Relaxed surfaces of YZrAs2 (P63/mmc)

Miller indices refer to the conventional cell with roughly a = 3.9 Å, c = 26.6 Å. A slab's termination, or an adsorbate's site, needn't be the most stable one. Unless it was free, the lattice is the bulk crystal's, which may come from another functional.

A (10-18) slab (40 As, 20 Y and 20 Zr atoms), relaxed in r2SCAN:
80
Lattice="3.9802 0 0 0 38.0802 0 0 0 27.9783" pbc="T T F"
As 1.99 3.441 7.886
As 1.99 7.289 8.215
Zr 0 5.324 8.329
Zr 1.99 0.796 8.625
As 1.99 36.23 8.559
Y 0 9.457 8.691
As 1.99 11.559 8.857
As 1.99 30.602 9.041
Y 1.99 33.428 9.093
Y 0 13.566 9.524
Y 1.99 27.801 9.649
As 1.99 24.733 9.828
As 1.99 15.662 9.883
As 0 1.136 10.323
Zr 0 36.456 10.466
Zr 0 17.404 10.603
Zr 1.99 3.088 10.66
Zr 1.99 22.268 10.747
As 1.99 19.46 10.751
As 0 4.967 10.9
As 0 33.77 10.973
Y 0 30.892 11.106
Y 1.99 7.031 11.171
As 0 9.055 11.439
As 0 28.056 11.501
Y 1.99 11.093 11.791
Y 0 25.229 11.93
As 0 13.116 12.268
As 0 22.413 12.449
As 1.99 36.738 12.557
Zr 1.99 14.979 12.652
Zr 0 19.687 12.813
Zr 1.99 33.963 12.851
Zr 0 0.562 13.066
As 0 16.901 13.186
As 1.99 2.466 13.343
As 1.99 31.278 13.253
Y 1.99 28.412 13.541
Y 0 4.518 13.72
As 1.99 6.56 13.989
As 1.99 25.6 13.989
Y 0 8.601 14.259
Y 1.99 22.787 14.437
As 1.99 10.653 14.635
As 1.99 19.921 14.726
As 0 34.298 14.792
Zr 0 12.557 14.912
Zr 1.99 17.237 15.127
Zr 0 31.513 15.165
Zr 1.99 36.22 15.326
As 1.99 14.462 15.422
As 0 28.786 15.529
As 0 0.003 15.71
Y 0 25.971 16.048
Y 1.99 2.027 16.188
As 0 4.064 16.539
As 0 23.144 16.477
Y 1.99 6.089 16.807
Y 0 20.307 16.872
As 0 17.429 17.005
As 0 8.152 17.079
Zr 1.99 28.932 17.231
As 1.99 31.74 17.227
Zr 1.99 10.031 17.318
Zr 0 33.796 17.376
Zr 0 14.744 17.512
As 0 11.983 17.655
As 1.99 35.537 18.095
As 1.99 26.467 18.151
Y 1.99 23.399 18.329
Y 0 37.633 18.455
Y 1.99 17.771 18.885
As 1.99 20.597 18.937
As 1.99 1.56 19.122
Y 0 3.662 19.287
Zr 1.99 12.323 19.354
As 1.99 14.969 19.419
Zr 0 7.795 19.649
As 1.99 5.831 19.763
As 1.99 9.678 20.092

A (10-12) slab (32 As, 16 Y and 16 Zr atoms), relaxed in r2SCAN:
64
Lattice="3.9802 0 0 0 27.1516 0 0 0 30.8587" pbc="T T F"
As 0 18.354 7.915
Zr 1.99 16.583 8.694
Y 0 22.925 9.006
As 0 14.773 9.055
Zr 1.99 19.584 9.314
Y 1.99 12.849 9.806
As 0 10.843 10.208
As 1.99 24.439 10.153
As 0 1.218 10.307
As 0 20.822 10.76
Y 1.99 9.002 11.127
As 1.99 17.541 11.171
As 0 6.959 11.746
Y 0 25.89 11.724
Zr 1.99 2.007 11.792
Zr 0 15.656 11.78
Y 1.99 22.29 12.228
As 1.99 13.9 12.399
Zr 0 18.849 12.626
Zr 1.99 5.397 12.779
Y 0 11.941 12.986
As 0 3.479 13.247
As 1.99 0.018 13.488
As 1.99 10.042 13.718
As 0 23.684 13.69
As 1.99 20.063 14.064
As 0 16.688 14.371
Y 0 8.169 14.478
Zr 0 1.271 14.998
Zr 1.99 14.821 14.982
As 1.99 6.253 15.237
Y 1.99 24.95 15.271
As 0 13.021 15.622
Y 0 21.476 15.588
Zr 0 4.454 15.877
Zr 1.99 18.004 15.861
Y 1.99 11.106 16.381
As 1.99 2.587 16.487
As 0 26.363 16.795
As 0 9.233 17.14
As 1.99 22.742 17.169
As 0 19.256 17.37
As 1.99 15.796 17.611
Y 1.99 7.334 17.873
Zr 0 13.878 18.079
Zr 1.99 0.426 18.233
As 0 5.375 18.46
Y 0 24.137 18.63
Zr 1.99 3.619 19.079
As 1.99 12.315 19.113
Zr 0 17.267 19.067
Y 1.99 20.536 19.134
As 0 1.734 19.687
Y 0 10.273 19.732
As 1.99 25.604 20.099
As 1.99 18.057 20.551
As 1.99 8.432 20.65
As 0 21.987 20.705
Y 0 6.426 21.052
Zr 0 26.842 21.544
As 1.99 4.502 21.804
Y 1.99 23.502 21.852
Zr 0 2.692 22.165
As 1.99 0.921 22.944

A (10-14) slab (32 As, 16 Y and 16 Zr atoms), relaxed in r2SCAN:
64
Lattice="3.9802 0 0 0 29.6612 0 0 0 29.3931" pbc="T T F"
As 0 1.96 7.891
Y 0 29.102 9.096
As 0 19.395 9.284
Zr 1.99 2.598 9.488
As 0 15.64 9.556
Zr 1.99 17.495 9.609
As 0 11.54 9.852
Y 1.99 13.588 9.877
As 0 26.464 9.98
Y 1.99 9.543 10.358
As 0 7.413 10.518
As 1.99 0.336 10.817
Zr 1.99 20.244 10.957
Zr 1.99 5.66 11.183
As 0 3.685 11.259
Y 0 24.074 11.407
Y 1.99 27.369 11.872
As 1.99 17.884 12.251
Zr 0 15.9 12.39
Zr 0 1.178 12.537
As 0 21.338 12.516
As 1.99 14.052 12.63
Y 0 12.01 12.803
As 1.99 9.992 13.113
As 1.99 24.843 13.17
Y 0 7.997 13.45
As 1.99 5.948 13.777
As 0 28.392 13.755
Zr 0 18.906 13.927
Zr 0 4.06 14.039
As 1.99 2.085 14.27
Y 1.99 22.253 14.361
Y 0 25.853 15.033
As 0 16.36 15.124
Zr 1.99 14.385 15.354
Zr 1.99 29.2 15.466
As 0 12.497 15.616
As 1.99 19.714 15.639
Y 1.99 10.448 15.943
As 0 23.264 16.223
As 0 8.453 16.28
Y 1.99 6.435 16.59
As 0 4.393 16.763
Zr 1.99 17.267 16.856
As 1.99 26.768 16.877
Zr 1.99 2.545 17.003
As 0 0.561 17.142
Y 0 20.738 17.521
Y 1.99 24.032 17.986
As 1.99 14.76 18.134
Zr 0 12.785 18.21
Zr 0 27.862 18.436
As 0 18.109 18.577
As 1.99 11.032 18.875
Y 0 8.903 19.035
As 1.99 21.642 19.413
Y 0 4.858 19.516
As 1.99 6.905 19.541
Zr 0 0.95 19.784
As 1.99 2.805 19.837
Zr 0 15.847 19.905
As 1.99 28.711 20.109
Y 1.99 19.005 20.297
As 1.99 16.485 21.502

A (10-11) slab (32 As, 16 Y and 16 Zr atoms), relaxed in r2SCAN with the first 43 atoms held:
64
Lattice="3.9802 0 0 1.9901 26.4871 0 0 0 32.9578" pbc="T T F"
Zr 3.98 17.038 11.998
Y 1.99 10.29 12.271
As 3.98 2.218 12.37
Zr 3.98 20.226 12.416
As 1.99 15.387 12.94
As 3.98 25.141 13.061
As 3.98 8.409 13.183
Zr 1.99 3.57 13.706
As 1.99 21.578 13.752
Y 3.98 13.506 13.852
Zr 1.99 6.758 14.125
Y 3.98 0.187 14.421
As 3.98 18.333 14.485
As 1.99 11.674 14.77
As 3.98 5.014 15.055
Y 3.98 23.16 15.119
Zr 1.99 16.589 15.415
Y 3.98 9.841 15.688
As 1.99 1.769 15.788
Zr 1.99 19.777 15.834
As 3.98 14.938 16.357
As 1.99 24.693 16.479
As 1.99 7.961 16.6
Zr 3.98 3.121 17.124
As 3.98 21.129 17.17
Y 1.99 13.057 17.269
Zr 3.98 6.309 17.543
Y 3.98 26.226 17.839
As 1.99 17.884 17.903
As 3.98 11.225 18.188
As 1.99 4.566 18.473
Y 1.99 22.711 18.536
Zr 3.98 16.141 18.833
Y 1.99 9.393 19.106
As 3.98 1.321 19.205
Zr 3.98 19.328 19.251
As 1.99 14.489 19.775
As 3.98 24.244 19.897
As 3.98 7.512 20.018
Zr 1.99 2.673 20.542
As 1.99 20.681 20.588
Y 3.98 12.609 20.687
Zr 1.99 5.861 20.96
As 3.98 19.204 7.855
Y 3.98 24.001 8.471
Zr 1.99 17.53 8.82
Zr 1.99 20.611 9.101
As 3.98 15.773 9.447
As 1.99 25.663 9.469
As 3.98 22.028 10.371
Y 1.99 13.983 10.515
Y 1.99 0.583 11.058
As 1.99 18.792 11.145
As 3.98 12.052 11.194
Y 1.99 23.601 11.709
Y 1.99 25.79 21.17
As 3.98 4.132 21.776
As 1.99 10.845 21.752
Y 3.98 8.924 22.449
As 1.99 0.783 22.65
As 1.99 7.142 23.5
Zr 3.98 2.325 23.722
Zr 3.98 5.367 24.124
As 1.99 3.698 25.055

A (20-23) slab (56 As, 28 Y and 28 Zr atoms), relaxed in r2SCAN with the first 73 atoms held:
112
Lattice="3.9802 0 0 1.9901 53.532 0 0 0 31.9283" pbc="T T F"
Y 1.99 22.992 11.972
As 1.99 47.934 12.199
As 3.98 7.73 12.481
Zr 3.98 19.571 12.47
As 1.99 37.985 12.582
Zr 1.99 2.867 12.694
As 1.99 14.708 12.684
As 3.98 44.649 12.723
As 1.99 28.036 12.965
Y 1.99 52.978 13.192
Zr 1.99 6.021 13.315
As 3.98 24.435 13.428
Y 3.98 36.098 13.382
Y 3.98 12.773 13.474
Zr 1.99 42.849 13.54
Y 3.98 49.425 13.663
As 1.99 20.835 13.89
As 3.98 4.222 14.132
As 1.99 34.163 14.172
Zr 1.99 46.004 14.161
As 1.99 10.886 14.273
As 3.98 17.55 14.414
Zr 3.98 29.3 14.385
As 3.98 41.141 14.375
As 1.99 0.937 14.656
Y 1.99 25.879 14.883
Zr 3.98 32.455 15.006
Y 3.98 8.999 15.073
As 1.99 50.869 15.119
Zr 1.99 15.751 15.231
Y 1.99 39.206 15.165
Y 3.98 22.326 15.354
As 3.98 47.268 15.581
As 1.99 30.655 15.823
As 1.99 7.064 15.863
Zr 1.99 18.905 15.852
As 3.98 37.319 15.964
Zr 3.98 2.201 16.076
As 3.98 14.042 16.066
As 1.99 43.983 16.105
As 3.98 27.37 16.347
Y 3.98 52.312 16.574
Zr 3.98 5.356 16.697
As 1.99 23.77 16.81
Y 1.99 35.432 16.764
Y 1.99 12.107 16.856
Zr 3.98 42.184 16.922
Y 1.99 48.759 17.046
As 3.98 20.169 17.272
As 1.99 3.556 17.514
Zr 3.98 45.338 17.543
As 3.98 33.497 17.554
As 3.98 10.22 17.655
As 1.99 16.884 17.796
Zr 1.99 28.634 17.767
As 1.99 40.476 17.757
As 3.98 0.271 18.038
Y 3.98 25.213 18.265
Zr 1.99 31.789 18.388
Y 1.99 8.333 18.455
Y 3.98 38.54 18.547
As 3.98 50.203 18.501
Zr 3.98 15.085 18.613
Y 1.99 21.661 18.737
As 1.99 46.602 18.963
As 3.98 6.398 19.245
Zr 3.98 18.239 19.234
As 3.98 29.989 19.205
As 1.99 36.653 19.346
As 1.99 13.377 19.448
Zr 1.99 1.535 19.458
As 1.99 26.704 19.73
Y 1.99 51.646 19.956
As 3.98 18.835 7.87
Zr 1.99 17.104 8.724
Y 3.98 23.587 8.775
As 3.98 15.315 9.235
Zr 1.99 20.155 9.206
As 1.99 45.266 9.49
As 1.99 25.187 9.873
Y 1.99 13.466 10.172
Zr 3.98 43.524 10.355
Y 1.99 50.032 10.439
As 3.98 21.5 10.549
As 3.98 11.511 10.739
Zr 3.98 46.582 10.824
As 1.99 41.736 10.889
As 1.99 18.201 11.13
As 3.98 1.771 11.404
Y 3.98 26.487 11.552
As 3.98 51.52 11.582
Y 1.99 9.722 11.735
Zr 3.98 16.37 11.884
Y 3.98 39.918 11.876
Zr 1.99 4.739 20.039
Y 3.98 34.726 20.054
Y 3.98 11.389 20.192
As 3.98 23.116 20.34
As 1.99 19.332 20.529
As 3.98 2.936 20.772
As 1.99 32.903 21.032
Zr 3.98 28.046 21.093
As 1.99 9.603 21.182
Y 1.99 24.601 21.488
As 3.98 53.055 21.466
Zr 3.98 31.116 21.576
Y 3.98 7.653 21.759
As 1.99 29.374 22.419
Zr 3.98 1.013 22.611
As 1.99 5.816 22.683
Zr 3.98 4.013 23.194
As 1.99 2.294 24.026

A (10-11) slab (32 As, 16 Y and 16 Zr atoms), relaxed in r2SCAN with the first 44 atoms held:
64
Lattice="3.9802 0 0 1.9901 26.4871 0 0 0 33.6907" pbc="T T F"
As 3.98 12.122 12.085
Y 1.99 23.608 12.434
Zr 3.98 17.038 12.731
Y 1.99 10.29 13.004
As 3.98 2.218 13.103
Zr 3.98 20.226 13.149
As 1.99 15.387 13.673
As 3.98 25.141 13.794
As 3.98 8.409 13.916
Zr 1.99 3.57 14.439
As 1.99 21.578 14.485
Y 3.98 13.506 14.585
Zr 1.99 6.758 14.858
Y 3.98 0.187 15.154
As 3.98 18.333 15.218
As 1.99 11.674 15.503
As 3.98 5.014 15.788
Y 3.98 23.16 15.852
Zr 1.99 16.589 16.148
Y 3.98 9.841 16.421
As 1.99 1.769 16.521
Zr 1.99 19.777 16.567
As 3.98 14.938 17.09
As 1.99 24.693 17.212
As 1.99 7.961 17.333
Zr 3.98 3.121 17.857
As 3.98 21.129 17.903
Y 1.99 13.057 18.002
Zr 3.98 6.309 18.275
As 1.99 17.884 18.636
Y 3.98 26.226 18.572
As 3.98 11.225 18.921
As 1.99 4.566 19.205
Y 1.99 22.711 19.269
Zr 3.98 16.141 19.566
Y 1.99 9.393 19.839
As 3.98 1.321 19.938
Zr 3.98 19.328 19.984
As 1.99 14.489 20.508
As 3.98 24.244 20.629
As 3.98 7.512 20.751
Zr 1.99 2.673 21.275
Y 3.98 12.609 21.42
Zr 1.99 5.861 21.693
As 1.99 22.559 7.694
As 3.98 19.098 8.622
Y 3.98 24.028 8.991
Zr 1.99 20.817 9.498
Zr 1.99 17.509 9.565
As 3.98 15.727 10.176
As 1.99 25.676 10.291
As 3.98 22 11.057
Y 1.99 13.992 11.262
Y 1.99 0.559 11.749
As 1.99 18.786 11.862
Y 1.99 25.835 21.909
As 3.98 4.133 22.508
As 1.99 10.85 22.491
Y 3.98 8.923 23.18
As 1.99 0.776 23.398
As 1.99 7.143 24.232
Zr 3.98 2.332 24.456
Zr 3.98 5.369 24.856
As 1.99 3.701 25.79

A (10-17) slab (40 As, 20 Y and 20 Zr atoms), relaxed in r2SCAN with the first 36 atoms held:
80
Lattice="3.9802 0 0 1.9901 35.6634 0 0 0 29.502" pbc="T T F"
As 3.98 28.667 11.91
As 3.98 1.725 12.122
Zr 1.99 3.686 12.363
As 3.98 5.579 12.542
Y 3.98 25.863 12.454
Zr 1.99 34.65 12.727
Y 1.99 7.642 12.877
As 3.98 23.022 12.965
As 3.98 9.669 13.18
As 1.99 31.98 13.394
Y 1.99 11.696 13.482
Zr 3.98 20.352 13.633
As 3.98 13.76 13.817
Y 1.99 29.14 13.905
Zr 1.99 15.652 13.996
As 3.98 17.613 14.237
As 1.99 26.335 14.449
As 3.98 35.057 14.66
Zr 3.98 1.354 14.902
Y 1.99 23.531 14.993
As 1.99 3.247 15.08
Zr 3.98 32.318 15.265
Y 3.98 5.31 15.416
As 1.99 20.69 15.504
As 1.99 7.337 15.718
As 3.98 29.648 15.932
Y 3.98 9.364 16.02
Zr 1.99 18.02 16.171
As 1.99 11.428 16.355
Y 3.98 26.807 16.443
Zr 3.98 13.32 16.534
As 1.99 15.281 16.775
As 3.98 24.003 16.987
As 1.99 32.724 17.199
Zr 3.98 34.686 17.44
Y 3.98 21.198 17.531
Zr 3.98 3.239 8.075
As 3.98 0.737 8.225
Y 1.99 33.72 9.063
As 1.99 30.944 9.235
As 1.99 4.067 9.586
As 1.99 7.911 9.886
Zr 3.98 6.041 9.991
Zr 1.99 1.281 10.123
Y 1.99 28.236 10.061
As 1.99 25.27 10.344
Y 3.98 10.014 10.405
As 1.99 12.063 10.491
As 3.98 34.291 10.886
Y 3.98 14.045 11.029
As 1.99 16.128 11.169
Zr 1.99 22.815 11.308
Y 3.98 31.439 11.279
Zr 3.98 17.937 11.636
As 1.99 19.984 11.573
As 3.98 0.931 17.631
Zr 1.99 29.721 17.911
Y 1.99 2.97 17.994
As 3.98 18.336 18.022
As 3.98 5.01 18.29
As 1.99 27.187 18.545
Y 1.99 7.029 18.556
As 3.98 9.097 18.831
Zr 3.98 15.708 18.84
Y 1.99 24.338 18.837
Zr 1.99 10.991 19.029
As 3.98 12.959 19.265
As 1.99 21.599 19.617
As 3.98 30.606 19.608
Zr 1.99 32.469 19.786
Y 1.99 18.829 19.865
As 3.98 34.294 20.297
Y 3.98 0.694 20.435
As 1.99 16.078 20.705
Zr 1.99 13.415 20.919
As 1.99 2.697 20.979
Y 3.98 4.762 21.076
Zr 3.98 8.869 21.404
As 1.99 6.912 21.534
As 1.99 10.78 21.797

A (10-16) slab (32 As, 16 Y and 16 Zr atoms), relaxed in r2SCAN:
64
Lattice="3.9802 0 0 0 33.4278 0 0 0 28.1213" pbc="T T F"
Zr 0 3.539 8.2
As 0 1.058 8.48
Y 0 31.862 9.452
As 1.99 8.228 9.623
As 1.99 4.433 9.675
As 1.99 12.416 9.706
Y 0 10.369 9.854
As 0 29.138 9.886
Zr 0 6.398 9.992
Y 0 14.444 10.122
As 1.99 16.501 10.173
Zr 1.99 1.692 10.359
Zr 0 18.317 10.615
As 1.99 20.203 10.594
Y 0 26.534 10.912
As 1.99 32.529 11.231
As 0 23.711 11.36
Y 1.99 29.756 11.903
Zr 0 21.212 12.188
As 0 2.31 12.307
Zr 1.99 4.262 12.497
As 0 6.193 12.586
Y 1.99 8.274 12.629
As 0 10.299 12.638
Y 1.99 12.347 12.686
As 1.99 27.038 12.739
As 0 14.387 12.912
Zr 0 33.073 12.996
Zr 1.99 16.262 13.052
As 0 18.26 13.23
Y 1.99 24.237 13.341
As 0 30.477 13.984
As 1.99 21.45 14.138
Y 0 27.69 14.78
As 1.99 0.239 14.891
Zr 0 2.238 15.07
Zr 1.99 18.854 15.125
As 1.99 4.112 15.209
Y 0 6.153 15.435
As 0 24.889 15.382
As 1.99 8.201 15.483
Y 0 10.226 15.492
As 1.99 12.306 15.536
Zr 0 14.238 15.624
As 1.99 16.19 15.814
Zr 1.99 30.716 15.933
Y 0 22.172 16.218
As 1.99 28.216 16.761
As 0 19.398 16.89
Y 1.99 25.393 17.209
Zr 1.99 0.183 17.507
As 0 31.724 17.527
Zr 0 16.807 17.763
As 0 1.998 17.949
Y 1.99 4.056 18
Zr 1.99 12.101 18.129
As 1.99 22.789 18.236
Y 1.99 8.131 18.268
As 0 6.084 18.415
As 0 14.066 18.446
As 0 10.272 18.499
Y 1.99 20.066 18.67
As 1.99 17.441 19.641
Zr 1.99 14.96 19.921

A (10-14) slab (32 As, 16 Y and 16 Zr atoms), relaxed in r2SCAN:
64
Lattice="3.9802 0 0 0 29.6612 0 0 0 28.0682" pbc="T T F"
Y 0 20.365 7.854
As 1.99 14.508 8.767
As 0 17.917 8.831
As 1.99 10.825 8.988
Zr 0 12.673 9.12
As 1.99 6.76 9.208
As 1.99 21.619 9.175
Zr 0 27.559 9.189
Y 0 8.815 9.278
Y 0 4.781 9.7
As 1.99 2.654 9.83
As 0 25.194 9.94
Zr 0 15.684 10.232
Zr 0 0.926 10.508
As 1.99 28.605 10.534
Y 1.99 18.976 10.686
Y 0 22.585 11.079
As 0 13.113 11.718
Zr 1.99 26.007 11.69
Zr 1.99 11.113 11.878
As 0 9.254 12.035
As 1.99 16.408 12.022
Y 1.99 7.217 12.159
As 0 20.03 12.445
As 0 5.196 12.456
Y 1.99 3.208 12.789
As 1.99 23.564 12.904
As 0 1.159 13.101
Zr 1.99 28.911 13.335
Zr 1.99 14.067 13.493
As 0 26.949 13.481
Y 0 17.484 13.833
Y 1.99 21.008 14.236
As 1.99 11.544 14.587
Zr 0 24.426 14.575
Zr 0 9.581 14.733
As 1.99 7.673 14.967
As 0 14.928 15.164
Y 0 5.623 15.279
As 1.99 3.635 15.612
As 1.99 18.463 15.623
Y 0 1.615 15.909
As 0 22.085 16.046
As 1.99 29.239 16.033
Zr 0 27.379 16.19
As 1.99 25.379 16.35
Zr 0 12.485 16.378
Y 1.99 15.908 16.989
Y 0 19.517 17.382
As 0 9.888 17.534
Zr 1.99 7.905 17.56
Zr 1.99 22.809 17.837
As 1.99 13.299 18.128
As 0 6.177 18.239
Y 1.99 4.05 18.368
Y 1.99 0.017 18.79
As 0 2.071 18.86
Zr 1.99 10.934 18.88
As 0 16.874 18.893
Zr 1.99 25.819 18.948
As 0 27.667 19.08
As 1.99 20.576 19.238
As 0 23.985 19.301
Y 1.99 18.127 20.214

A (10-16) slab (32 As, 16 Y and 16 Zr atoms), relaxed in r2SCAN:
64
Lattice="3.9802 0 0 0 33.4278 0 0 0 26.3849" pbc="T T F"
As 0 1.195 7.778
Y 0 32.013 8.684
As 1.99 8.137 8.788
As 1.99 12.298 8.773
As 1.99 4.432 8.93
Y 0 10.245 8.946
Y 0 14.312 9.147
As 0 29.274 9.117
Zr 0 6.249 9.198
As 1.99 16.366 9.16
Zr 1.99 22.59 9.194
Zr 1.99 1.744 9.395
As 1.99 20.066 9.415
Zr 0 18.114 9.627
Y 0 26.717 10.104
As 0 23.799 10.399
As 1.99 32.632 10.513
Y 1.99 29.829 11.167
Zr 0 20.977 11.262
As 0 2.309 11.547
Zr 1.99 4.25 11.713
As 0 10.263 11.749
Y 1.99 12.301 11.747
As 0 6.178 11.79
Y 1.99 8.24 11.766
As 0 14.34 11.948
As 1.99 27.081 11.955
Zr 1.99 16.213 12.057
As 0 18.215 12.222
Zr 0 33.039 12.344
Y 1.99 24.209 12.428
As 1.99 21.448 13.197
As 0 30.479 13.188
Zr 1.99 18.888 14.041
Y 0 27.718 13.956
As 1.99 0.284 14.163
Zr 0 2.286 14.327
As 1.99 4.159 14.437
As 0 24.846 14.43
Y 0 6.199 14.638
As 1.99 8.236 14.636
Y 0 10.26 14.619
As 1.99 12.322 14.595
Zr 0 14.249 14.672
As 1.99 16.191 14.838
Zr 1.99 30.95 15.123
Y 0 22.098 15.218
As 0 19.295 15.872
As 1.99 28.128 15.986
Y 1.99 25.21 16.281
Zr 1.99 0.386 16.758
Zr 0 16.755 16.989
As 0 31.861 16.97
As 0 2.134 17.225
Y 1.99 4.187 17.238
Zr 1.99 12.25 17.187
Zr 0 29.337 17.191
As 1.99 22.653 17.267
Y 1.99 8.255 17.439
As 0 14.068 17.455
As 0 6.202 17.612
As 0 10.362 17.597
Y 1.99 19.914 17.701
As 1.99 17.305 18.607

A (10-15) slab (32 As, 16 Y and 16 Zr atoms), relaxed in r2SCAN with the first 19 atoms held:
64
Lattice="3.9802 0 0 1.9901 31.4121 0 0 0 27.8518" pbc="T T F"
Zr 3.98 0.363 12.323
As 3.98 25.738 12.485
Zr 1.99 19.702 12.647
As 1.99 29.248 13.414
Y 3.98 23.059 13.475
As 1.99 17.097 13.686
Zr 3.98 15.123 13.764
As 1.99 9.087 13.926
Y 3.98 11.136 13.896
As 1.99 13.226 13.894
As 1.99 4.947 13.958
Y 3.98 7.037 13.955
Zr 3.98 3.05 14.087
As 1.99 1.076 14.166
As 3.98 20.338 14.438
Y 1.99 26.527 14.377
Zr 3.98 29.883 15.205
As 1.99 23.847 15.367
Zr 3.98 17.811 15.528
As 3.98 1.522 7.776
Y 1.99 30.326 8.776
Zr 1.99 2.034 9.419
As 1.99 27.634 9.469
Zr 3.98 21.341 10.185
Y 1.99 25.1 10.63
As 3.98 31.076 10.559
As 3.98 18.842 10.794
As 3.98 10.971 10.877
As 3.98 15.053 10.881
As 3.98 6.801 10.975
Y 1.99 8.952 11.128
Y 1.99 12.997 11.099
Zr 1.99 16.863 11.109
As 3.98 2.975 11.275
Zr 1.99 4.964 11.369
Y 3.98 28.374 11.425
As 1.99 22.315 11.571
As 3.98 27.29 16.332
Y 1.99 21.182 16.408
Zr 1.99 13.273 16.616
As 3.98 15.231 16.579
As 3.98 11.337 16.678
As 3.98 3.144 16.847
As 3.98 7.225 16.824
Y 1.99 9.258 16.772
Zr 1.99 1.286 16.941
Y 1.99 5.192 16.868
As 1.99 30.72 16.942
Y 3.98 24.447 17.181
As 1.99 18.414 17.302
Zr 1.99 28.245 17.995
As 3.98 21.927 18.37
Zr 1.99 15.985 18.666
Y 3.98 19.233 19.052
Zr 3.98 11.437 19.256
As 1.99 13.3 19.377
Y 3.98 3.345 19.645
Y 3.98 7.417 19.621
Zr 1.99 30.844 19.596
As 1.99 9.546 19.727
As 3.98 28.919 19.745
As 1.99 1.28 19.786
As 1.99 5.366 19.867
As 3.98 16.709 20.212

A (10-17) slab (40 As, 20 Y and 20 Zr atoms), relaxed in r2SCAN with the first 32 atoms held:
80
Lattice="3.9802 0 0 1.9901 35.6634 0 0 0 28.8346" pbc="T T F"
As 3.98 5.579 11.875
Zr 1.99 34.65 12.059
Y 1.99 7.642 12.21
As 3.98 23.022 12.298
As 3.98 9.669 12.512
As 1.99 31.98 12.727
Y 1.99 11.696 12.814
Zr 3.98 20.352 12.965
As 3.98 13.76 13.15
Y 1.99 29.14 13.237
Zr 1.99 15.652 13.328
As 3.98 17.613 13.57
As 1.99 26.335 13.781
As 3.98 35.057 13.993
Zr 3.98 1.354 14.234
Y 1.99 23.531 14.325
As 1.99 3.247 14.413
Zr 3.98 32.318 14.597
Y 3.98 5.31 14.748
As 1.99 20.69 14.836
As 1.99 7.337 15.05
As 3.98 29.648 15.265
Y 3.98 9.364 15.353
Zr 1.99 18.02 15.504
As 1.99 11.428 15.688
Y 3.98 26.807 15.776
Zr 3.98 13.32 15.867
As 1.99 15.281 16.108
As 3.98 24.003 16.32
As 1.99 32.724 16.531
Zr 3.98 34.686 16.773
Y 3.98 21.198 16.864
As 3.98 0.782 7.623
Y 1.99 33.759 8.35
As 1.99 30.957 8.572
As 1.99 4.066 8.966
As 1.99 7.869 9.239
Zr 1.99 1.261 9.267
Zr 3.98 5.913 9.334
Y 1.99 28.231 9.363
Y 3.98 9.972 9.724
As 1.99 25.245 9.653
As 1.99 12.043 9.828
As 3.98 34.302 10.205
Y 3.98 14.026 10.356
As 1.99 16.12 10.505
Zr 1.99 22.795 10.642
Y 3.98 31.426 10.596
As 1.99 19.981 10.904
Zr 3.98 17.934 10.97
As 3.98 28.636 11.207
As 3.98 1.705 11.419
Zr 1.99 3.658 11.685
Y 3.98 25.826 11.732
As 3.98 0.944 16.963
Zr 1.99 29.952 17.224
Y 1.99 2.986 17.319
As 3.98 18.334 17.352
As 3.98 5.022 17.625
Y 1.99 7.04 17.889
As 1.99 27.115 17.883
As 3.98 9.102 18.164
Zr 3.98 15.703 18.172
Y 1.99 24.212 18.206
Zr 1.99 10.993 18.36
As 3.98 12.958 18.596
As 1.99 21.563 18.963
Zr 1.99 32.643 19.116
Y 1.99 18.788 19.196
Zr 3.98 28.15 19.213
As 3.98 30.684 19.15
As 3.98 34.384 19.639
Y 3.98 0.773 19.767
As 1.99 16.066 20.041
As 1.99 2.746 20.321
Zr 1.99 13.409 20.252
Y 3.98 4.8 20.414
Zr 3.98 8.882 20.738
As 1.99 6.934 20.871
As 1.99 10.789 21.134
